Relaxed crystal structures

LaBi5Se4S4 (R-3m), relaxed in r2SCAN+rVV10:
{"group": "R-3m", "cell": {"a": 8.593, "c": 37.245}, "sites": [["Bi", "3a", 0, 0, 0], ["Bi", "9e", 0.5, 0, 0], ["La", "6c", 0, 0, 0.4323], ["Bi", "18h", 0.4995, 0.5005, 0.4315], ["Se", "6c", 0, 0, 0.2897], ["Se", "18h", 0.4981, 0.5019, 0.2892], ["S", "6c", 0, 0, 0.1283], ["S", "18h", 0.5063, 0.4937, 0.13]]}

Bi3Se2S2 (R-3m), no spin, relaxed in r2SCAN+rVV10:
{"group": "R-3m", "cell": {"a": 4.243, "c": 37.334}, "sites": [["Bi", "3a", 0, 0, 0], ["Bi", "6c", 0, 0, 0.4321], ["Se", "6c", 0, 0, 0.2887], ["S", "6c", 0, 0, 0.1314]]}

Ca2Bi12Se7S14 (R-3), relaxed in r2SCAN+rVV10:
{"group": "R-3", "cell": {"a": 10.729, "c": 28.134}, "sites": [["Se", "3a", 0, 0, 0], ["Se", "18f", 0.1435, 0.4323, 0.0016], ["Ca", "6c", 0, 0, 0.4028], ["Bi", "18f", 0.1442, 0.4265, 0.4039], ["Bi", "18f", 0.8617, 0.5726, 0.4023], ["S", "6c", 0, 0, 0.2122], ["S", "18f", 0.1366, 0.4198, 0.2145], ["S", "18f", 0.8589, 0.5699, 0.214]]}

LaBi26MnSe18S3 (R3), relaxed in r2SCAN+rVV10:
{"group": "R3", "cell": {"a": 11.153, "c": 41.44}, "sites": [["La", "3a", 0, 0, 0.2844], ["Bi", "9b", 0.1459, 0.4276, 0.2884], ["Bi", "9b", 0.8621, 0.5702, 0.289], ["Mn", "3a", 0, 0, 0.7097], ["Bi", "9b", 0.1411, 0.4227, 0.7119], ["Bi", "9b", 0.8566, 0.577, 0.7122], ["Bi", "3a", 0, 0, 0.1447], ["Bi", "9b", 0.1426, 0.4281, 0.1451], ["Bi", "9b", 0.856, 0.5708, 0.1455], ["Bi", "3a", 0, 0, 0.8551], ["Bi", "9b", 0.1438, 0.4301, 0.8546], ["Bi", "9b", 0.8567, 0.5713, 0.8545], ["Se", "3a", 0, 0, -0.0003], ["Se", "9b", 0.1479, 0.4336, -0.0014], ["Se", "9b", 0.8457, 0.5587, 0.0018], ["Se", "3a", 0, 0, 0.4153], ["Se", "9b", 0.1548, 0.4442, 0.4119], ["Se", "9b", 0.8595, 0.5717, 0.415], ["Se", "3a", 0, 0, 0.5844], ["Se", "9b", 0.1385, 0.4306, 0.5852], ["S", "9b", 0.8694, 0.5858, 0.5883]]}

Bi26MnThAsSe18S2 (P1), relaxed in r2SCAN+rVV10:
{"group": "P1", "cell": {"a": 11.175, "b": 11.154, "c": 15.241, "alpha": 90.04, "beta": 68.56, "gamma": 119.99}, "sites": [["Th", "1a", 0.4219, 0.7081, 0.8618], ["Bi", "1a", 0.5735, 0.1317, 0.8558], ["Bi", "1a", 0.9908, 0.4229, 0.8658], ["Bi", "1a", 0.7046, 0.5634, 0.8667], ["Bi", "1a", 0.2782, 0.2743, 0.8686], ["Bi", "1a", 0.8434, -0.0018, 0.858], ["Bi", "1a", 0.1279, 0.8492, 0.8684], ["Mn", "1a", 0.5797, 0.2872, 0.128], ["Bi", "1a", 0.718, 0.7093, 0.1358], ["Bi", "1a", 0.1525, 0.0086, 0.1352], ["Bi", "1a", 0.8542, 0.1444, 0.1341], ["Bi", "1a", 0.4287, 0.8642, 0.1396], ["Bi", "1a", 0.9985, 0.5669, 0.1389], ["Bi", "1a", 0.2976, 0.426, 0.1371], ["Bi", "1a", 0.7111, 0.8564, 0.436], ["Bi", "1a", 0.8531, 0.2845, 0.4372], ["Bi", "1a", 0.2843, 0.5707, 0.4331], ["Bi", "1a", 0.9971, 0.7138, 0.4344], ["Bi", "1a", 0.5663, 0.4262, 0.4366], ["Bi", "1a", 0.1378, 0.1409, 0.4375], ["Bi", "1a", 0.4262, 1.0014, 0.434], ["Bi", "1a", 0.291, 0.1456, 0.5644], ["Bi", "1a", 0.4343, 0.5759, 0.5626], ["Bi", "1a", 0.8623, 0.8598, 0.5642], ["Bi", "1a", 0.5761, 0.0031, 0.5631], ["Bi", "1a", 0.1517, 0.7192, 0.5603], ["Bi", "1a", 0.7211, 0.434, 0.5634], ["Bi", "1a", 0.007, 0.2911, 0.5644], ["Se", "1a", 0.0074, -0.0002, 0], ["Se", "1a", 0.1503, 0.4346, 0.9964], ["Se", "1a", 0.5639, 0.7139, 0.9941], ["Se", "1a", 0.2915, 0.8506, 0.9936], ["Se", "1a", 0.8431, 0.559, 0.0031], ["Se", "1a", 0.4335, 0.2877, 0.0088], ["Se", "1a", 0.7095, 0.155, 0.005], ["Se", "1a", 0.1673, 0.5874, 0.2471], ["Se", "1a", 0.3327, 0.0331, 0.2369], ["Se", "1a", 0.7336, 0.2982, 0.2348], ["Se", "1a", 0.4688, 0.4331, 0.2357], ["Se", "1a", 0.0288, 0.155, 0.2451], ["Se", "1a", 0.598, 0.872, 0.245], ["Se", "1a", 0.8799, 0.7249, 0.2449], ["Se", "1a", 0.8329, 0.4173, 0.7525], ["Se", "1a", 0.9677, 0.8423, 0.7556], ["Se", "1a", 0.3973, 0.1225, 0.7543], ["Se", "1a", 0.1199, 0.2737, 0.7559], ["As", "1a", 0.6957, 0.9906, 0.7438], ["S", "1a", 0.2449, 0.6937, 0.7695], ["S", "1a", 0.5323, 0.5478, 0.7696]]}

Pb2Bi25ThAsSe27 (Cm), relaxed in r2SCAN+rVV10:
{"group": "Cm", "cell": {"a": 14.78, "b": 8.561, "c": 26.694, "beta": 95.23}, "sites": [["As", "2a", 0.0033, 0, -0.0028], ["Se", "2a", 0.5047, 0, 0.0012], ["Se", "4b", 0.2517, 0.2532, 0.0029], ["Th", "2a", 0.1791, 0, 0.0603], ["Bi", "2a", 0.6794, 0, 0.0566], ["Bi", "4b", 0.4343, 0.2646, 0.0536], ["Se", "2a", 0.3472, 0, 0.13], ["Se", "2a", 0.8562, 0, 0.1296], ["Se", "4b", 0.6092, 0.2609, 0.1271], ["Bi", "2a", 0.0336, 0, 0.1992], ["Bi", "2a", 0.5341, 0, 0.2], ["Bi", "4b", 0.2849, 0.2482, 0.1977], ["Se", "2a", 0.209, 0, 0.2555], ["Se", "2a", 0.7067, 0, 0.2549], ["Se", "4b", 0.4613, 0.246, 0.2549], ["Bi", "2a", 0.3922, 0, 0.3521], ["Bi", "2a", 0.8919, 0, 0.3516], ["Bi", "4b", 0.6417, 0.25, 0.3525], ["Bi", "2a", 0.0689, 0, 0.417], ["Bi", "2a", 0.5694, 0, 0.4172], ["Bi", "4b", 0.3195, 0.2504, 0.4163], ["Se", "2a", 0.2527, 0, 0.5136], ["Se", "2a", 0.7528, 0, 0.5136], ["Se", "4b", 0.5006, 0.25, 0.5146], ["Bi", "2a", 0.4274, 0, 0.5693], ["Bi", "2a", 0.9271, 0, 0.5691], ["Bi", "4b", 0.6777, 0.2501, 0.5695], ["Se", "2a", 0.1101, 0, 0.6402], ["Se", "2a", 0.6104, 0, 0.6403], ["Se", "4b", 0.3528, 0.2501, 0.6421], ["Bi", "2a", 0.2842, 0, 0.7067], ["Bi", "2a", 0.7842, 0, 0.7069], ["Pb", "4b", 0.5339, 0.25, 0.7064], ["Se", "2a", 0.4567, 0, 0.7715], ["Se", "2a", 0.9579, 0, 0.7719], ["Se", "4b", 0.7155, 0.2504, 0.7696], ["Bi", "2a", 0.1409, 0, 0.8452], ["Bi", "2a", 0.642, 0, 0.8448], ["Bi", "4b", 0.3906, 0.2501, 0.8442], ["Se", "2a", 0.3159, 0, 0.8991], ["Se", "2a", 0.8152, 0, 0.8987], ["Se", "4b", 0.5675, 0.2496, 0.898]]}

Pb3Bi24ThTe24S4 (R3m), relaxed in r2SCAN:
{"group": "R3m", "cell": {"a": 8.924, "c": 85.162}, "sites": [["S", "3a", 0, 0, 0], ["S", "9b", 0.4977, 0.5023, 0.0002], ["Th", "3a", 0, 0, 0.3452], ["Bi", "9b", 0.5032, 0.4968, 0.3471], ["Te", "3a", 0, 0, 0.704], ["Te", "9b", 0.5022, 0.4978, 0.7034], ["Bi", "3a", 0, 0, 0.062], ["Bi", "9b", 0.501, 0.499, 0.0609], ["Te", "3a", 0, 0, 0.4139], ["Te", "9b", 0.4999, 0.5001, 0.4142], ["Bi", "3a", 0, 0, 0.7799], ["Bi", "9b", 0.5004, 0.4996, 0.7799], ["Bi", "3a", 0, 0, 0.1325], ["Bi", "9b", 0.5, 0.5, 0.1325], ["Te", "3a", 0, 0, 0.4983], ["Te", "9b", 0.5002, 0.4998, 0.4984], ["Bi", "3a", 0, 0, 0.8512], ["Bi", "9b", 0.4999, 0.5001, 0.8514], ["Te", "3a", 0, 0, 0.2083], ["Te", "9b", 0.4974, 0.5026, 0.2089], ["Bi", "3a", 0, 0, 0.565], ["Pb", "9b", 0.4997, 0.5003, 0.5649], ["Te", "3a", 0, 0, 0.921], ["Te", "9b", 0.5021, 0.4979, 0.9205], ["Bi", "3a", 0, 0, 0.2789], ["Bi", "9b", 0.4998, 0.5002, 0.2785], ["Te", "3a", 0, 0, 0.6313], ["Te", "9b", 0.4994, 0.5006, 0.6312]]}

Pb5Bi21MnThTe20Se4S4 (Cm), relaxed in r2SCAN+rVV10:
{"group": "Cm", "cell": {"a": 15.159, "b": 8.73, "c": 27.952, "beta": 95.26}, "sites": [["S", "2a", 0, 0, 0], ["S", "2a", 0.487, 0, -0.0025], ["S", "4b", 0.2592, 0.231, -0.0023], ["Th", "2a", 0.174, 0, 0.042], ["Pb", "2a", 0.6783, 0, 0.0407], ["Bi", "4b", 0.4226, 0.2416, 0.0429], ["Se", "2a", 0.3464, 0, 0.1086], ["Se", "2a", 0.847, 0, 0.1095], ["Se", "4b", 0.6098, 0.2562, 0.1056], ["Pb", "2a", 0.0301, 0, 0.1704], ["Bi", "2a", 0.529, 0, 0.1788], ["Bi", "4b", 0.2805, 0.2506, 0.1755], ["Te", "2a", 0.2094, 0, 0.2379], ["Te", "2a", 0.7063, 0, 0.2377], ["Te", "4b", 0.4571, 0.2465, 0.2377], ["Bi", "2a", 0.3906, 0, 0.3335], ["Bi", "2a", 0.8907, 0, 0.3348], ["Bi", "4b", 0.6404, 0.2502, 0.3349], ["Bi", "2a", 0.0671, 0, 0.3946], ["Bi", "2a", 0.5664, 0, 0.3946], ["Bi", "4b", 0.3176, 0.2487, 0.3941], ["Te", "2a", 0.2502, 0, 0.49], ["Te", "2a", 0.7534, 0, 0.4923], ["Te", "4b", 0.4991, 0.2542, 0.4927], ["Bi", "2a", 0.4259, 0, 0.554], ["Bi", "2a", 0.9275, 0, 0.5563], ["Bi", "4b", 0.6782, 0.252, 0.5538], ["Te", "2a", 0.1172, 0, 0.6286], ["Te", "2a", 0.6058, 0, 0.6236], ["Te", "4b", 0.3512, 0.2343, 0.6287], ["Mn", "2a", 0.2843, 0, 0.6951], ["Pb", "2a", 0.7848, 0, 0.6961], ["Pb", "4b", 0.5343, 0.2502, 0.6959], ["Te", "2a", 0.4505, 0, 0.7588], ["Te", "2a", 0.9628, 0, 0.7641], ["Te", "4b", 0.717, 0.2666, 0.7591], ["Bi", "2a", 0.1435, 0, 0.8377], ["Bi", "2a", 0.6412, 0, 0.8347], ["Bi", "4b", 0.3901, 0.2474, 0.8373], ["Te", "2a", 0.3188, 0, 0.8988], ["Te", "2a", 0.8148, 0, 0.8969], ["Te", "4b", 0.5694, 0.2449, 0.8973]]}

Pb3Bi24ThTe20Se5S3 (Cm), relaxed in r2SCAN:
{"group": "Cm", "cell": {"a": 15.489, "b": 8.843, "c": 28.147, "beta": 95.42}, "sites": [["S", "2a", 0.0101, 0, -0.0031], ["Se", "2a", 0.511, 0, -0.01], ["S", "4b", 0.2409, 0.2526, -0.0007], ["Th", "2a", 0.1737, 0, 0.0415], ["Bi", "2a", 0.6728, 0, 0.0399], ["Pb", "4b", 0.4287, 0.2574, 0.0408], ["Se", "2a", 0.3403, 0, 0.108], ["Se", "2a", 0.8556, 0, 0.1123], ["Se", "4b", 0.6067, 0.2653, 0.1079], ["Bi", "2a", 0.0288, 0, 0.1716], ["Bi", "2a", 0.5309, 0, 0.1756], ["Bi", "4b", 0.2801, 0.2477, 0.1707], ["Te", "2a", 0.2071, 0, 0.234], ["Te", "2a", 0.7041, 0, 0.2333], ["Te", "4b", 0.457, 0.2466, 0.2334], ["Bi", "2a", 0.3887, 0, 0.3335], ["Bi", "2a", 0.8884, 0, 0.3342], ["Bi", "4b", 0.6385, 0.25, 0.3334], ["Bi", "2a", 0.065, 0, 0.3924], ["Bi", "2a", 0.5649, 0, 0.3924], ["Bi", "4b", 0.3145, 0.2492, 0.3924], ["Te", "2a", 0.249, 0, 0.4914], ["Te", "2a", 0.7492, 0, 0.4903], ["Te", "4b", 0.4989, 0.2494, 0.4904], ["Bi", "2a", 0.4285, 0, 0.5501], ["Bi", "2a", 0.9261, 0, 0.5502], ["Bi", "4b", 0.6772, 0.2504, 0.5498], ["Te", "2a", 0.1024, 0, 0.625], ["Te", "2a", 0.6038, 0, 0.6261], ["Te", "4b", 0.3555, 0.254, 0.6248], ["Pb", "2a", 0.2829, 0, 0.6924], ["Bi", "2a", 0.7827, 0, 0.6926], ["Bi", "4b", 0.5332, 0.2498, 0.6929], ["Te", "2a", 0.4627, 0, 0.759], ["Te", "2a", 0.9622, 0, 0.7578], ["Te", "4b", 0.7108, 0.2451, 0.7585], ["Bi", "2a", 0.1362, 0, 0.8357], ["Bi", "2a", 0.6395, 0, 0.836], ["Bi", "4b", 0.3892, 0.2498, 0.8376], ["Te", "2a", 0.3166, 0, 0.8941], ["Te", "2a", 0.8157, 0, 0.8951], ["Te", "4b", 0.5672, 0.2517, 0.8947]]}

Pb3Bi24ThTe12Se12S4 (Cm), relaxed in r2SCAN:
{"group": "Cm", "cell": {"a": 15.039, "b": 8.772, "c": 28.14, "beta": 94.82}, "sites": [["S", "2a", 0, 0, 0], ["S", "2a", 0.4888, 0, -0.0024], ["S", "4b", 0.2552, 0.2359, -0.0021], ["Th", "2a", 0.1737, 0, 0.0417], ["Pb", "2a", 0.675, 0, 0.0418], ["Bi", "4b", 0.4214, 0.2422, 0.042], ["Se", "2a", 0.3454, 0, 0.1075], ["Se", "2a", 0.8519, 0, 0.1112], ["Se", "4b", 0.6057, 0.2633, 0.1079], ["Bi", "2a", 0.0292, 0, 0.173], ["Bi", "2a", 0.5298, 0, 0.1777], ["Bi", "4b", 0.2792, 0.2518, 0.1746], ["Te", "2a", 0.2062, 0, 0.2368], ["Te", "2a", 0.7055, 0, 0.2371], ["Te", "4b", 0.457, 0.2488, 0.2368], ["Bi", "2a", 0.3916, 0, 0.3427], ["Bi", "2a", 0.8917, 0, 0.3427], ["Bi", "4b", 0.6418, 0.2499, 0.3432], ["Bi", "2a", 0.0681, 0, 0.4029], ["Bi", "2a", 0.568, 0, 0.4033], ["Bi", "4b", 0.3187, 0.25, 0.4028], ["Te", "2a", 0.2528, 0, 0.508], ["Te", "2a", 0.7529, 0, 0.5081], ["Te", "4b", 0.5023, 0.25, 0.5089], ["Bi", "2a", 0.4286, 0, 0.5693], ["Bi", "2a", 0.9286, 0, 0.5693], ["Bi", "4b", 0.6794, 0.2499, 0.57], ["Se", "2a", 0.1117, 0, 0.6361], ["Se", "2a", 0.6115, 0, 0.6361], ["Se", "4b", 0.3535, 0.2499, 0.6379], ["Bi", "2a", 0.2845, 0, 0.6982], ["Bi", "2a", 0.7845, 0, 0.6982], ["Pb", "4b", 0.5341, 0.2501, 0.6979], ["Se", "2a", 0.4563, 0, 0.7585], ["Se", "2a", 0.9562, 0, 0.7583], ["Se", "4b", 0.7151, 0.25, 0.7568], ["Bi", "2a", 0.1405, 0, 0.8277], ["Bi", "2a", 0.6406, 0, 0.8278], ["Bi", "4b", 0.3888, 0.2499, 0.8265], ["Te", "2a", 0.3156, 0, 0.8875], ["Te", "2a", 0.8157, 0, 0.8878], ["Te", "4b", 0.5662, 0.2496, 0.8871]]}

Pb3Bi24HfTe12Se12S4 (Cm), relaxed in r2SCAN:
{"group": "Cm", "cell": {"a": 14.925, "b": 8.75, "c": 28.09, "beta": 94.53}, "sites": [["S", "2a", 0.018, 0, 0.001], ["S", "2a", 0.4852, 0, -0.0038], ["S", "4b", 0.2431, 0.2138, 0.0012], ["Hf", "2a", 0.168, 0, 0.0418], ["Pb", "2a", 0.6689, 0, 0.0404], ["Bi", "4b", 0.4159, 0.2369, 0.0414], ["Se", "2a", 0.3419, 0, 0.1045], ["Se", "2a", 0.8484, 0, 0.1079], ["Se", "4b", 0.6049, 0.2735, 0.1045], ["Bi", "2a", 0.0257, 0, 0.1695], ["Bi", "2a", 0.5243, 0, 0.1758], ["Bi", "4b", 0.274, 0.2514, 0.1721], ["Te", "2a", 0.2022, 0, 0.2344], ["Te", "2a", 0.7016, 0, 0.2349], ["Te", "4b", 0.4532, 0.2484, 0.2346], ["Bi", "2a", 0.3894, 0, 0.3418], ["Bi", "2a", 0.8899, 0, 0.3418], ["Bi", "4b", 0.6399, 0.2497, 0.3423], ["Bi", "2a", 0.0661, 0, 0.4024], ["Bi", "2a", 0.5656, 0, 0.4027], ["Bi", "4b", 0.3166, 0.2501, 0.4024], ["Te", "2a", 0.251, 0, 0.5091], ["Te", "2a", 0.7508, 0, 0.509], ["Te", "4b", 0.5004, 0.2501, 0.5098], ["Bi", "2a", 0.4266, 0, 0.5709], ["Bi", "2a", 0.9266, 0, 0.5708], ["Bi", "4b", 0.6775, 0.2497, 0.5715], ["Se", "2a", 0.1094, 0, 0.6382], ["Se", "2a", 0.6092, 0, 0.638], ["Se", "4b", 0.3515, 0.2499, 0.6398], ["Bi", "2a", 0.2819, 0, 0.7007], ["Bi", "2a", 0.7823, 0, 0.7009], ["Pb", "4b", 0.5318, 0.2503, 0.7004], ["Se", "2a", 0.4544, 0, 0.7619], ["Se", "2a", 0.9537, 0, 0.7613], ["Se", "4b", 0.7128, 0.2504, 0.7596], ["Bi", "2a", 0.1379, 0, 0.8314], ["Bi", "2a", 0.6371, 0, 0.8315], ["Bi", "4b", 0.3867, 0.2489, 0.8303], ["Te", "2a", 0.3127, 0, 0.8916], ["Te", "2a", 0.8132, 0, 0.892], ["Te", "4b", 0.5637, 0.2494, 0.8913]]}

Pb3Bi24ThTe12Se12S4 (Cm), relaxed in r2SCAN+rVV10:
{"group": "Cm", "cell": {"a": 14.963, "b": 8.756, "c": 27.276, "beta": 94.87}, "sites": [["S", "2a", 0, 0, 0], ["S", "2a", 0.4904, 0, -0.0024], ["S", "4b", 0.2557, 0.237, -0.0019], ["Th", "2a", 0.1746, 0, 0.0427], ["Pb", "2a", 0.6752, 0, 0.0432], ["Bi", "4b", 0.423, 0.2432, 0.0439], ["Se", "2a", 0.3467, 0, 0.1105], ["Se", "2a", 0.8534, 0, 0.1138], ["Se", "4b", 0.6064, 0.2626, 0.1107], ["Bi", "2a", 0.0302, 0, 0.1774], ["Bi", "2a", 0.5313, 0, 0.1815], ["Bi", "4b", 0.2807, 0.2517, 0.1789], ["Te", "2a", 0.208, 0, 0.2431], ["Te", "2a", 0.7072, 0, 0.2433], ["Te", "4b", 0.4587, 0.2489, 0.2429], ["Bi", "2a", 0.3923, 0, 0.3438], ["Bi", "2a", 0.8924, 0, 0.3437], ["Bi", "4b", 0.6425, 0.25, 0.3443], ["Bi", "2a", 0.0692, 0, 0.4061], ["Bi", "2a", 0.569, 0, 0.4064], ["Bi", "4b", 0.3198, 0.2499, 0.4058], ["Te", "2a", 0.2532, 0, 0.506], ["Te", "2a", 0.7532, 0, 0.506], ["Te", "4b", 0.5024, 0.2499, 0.5068], ["Bi", "2a", 0.4293, 0, 0.5697], ["Bi", "2a", 0.9292, 0, 0.5696], ["Bi", "4b", 0.6799, 0.2499, 0.5699], ["Se", "2a", 0.1123, 0, 0.6373], ["Se", "2a", 0.6121, 0, 0.6373], ["Se", "4b", 0.3545, 0.2499, 0.6391], ["Bi", "2a", 0.2856, 0, 0.701], ["Bi", "2a", 0.7857, 0, 0.7011], ["Pb", "4b", 0.5353, 0.25, 0.7006], ["Se", "2a", 0.458, 0, 0.7625], ["Se", "2a", 0.958, 0, 0.7623], ["Se", "4b", 0.7162, 0.25, 0.761], ["Bi", "2a", 0.1421, 0, 0.8333], ["Bi", "2a", 0.6423, 0, 0.8334], ["Bi", "4b", 0.3906, 0.25, 0.8323], ["Te", "2a", 0.3177, 0, 0.8948], ["Te", "2a", 0.8175, 0, 0.8953], ["Te", "4b", 0.5683, 0.2494, 0.8949]]}
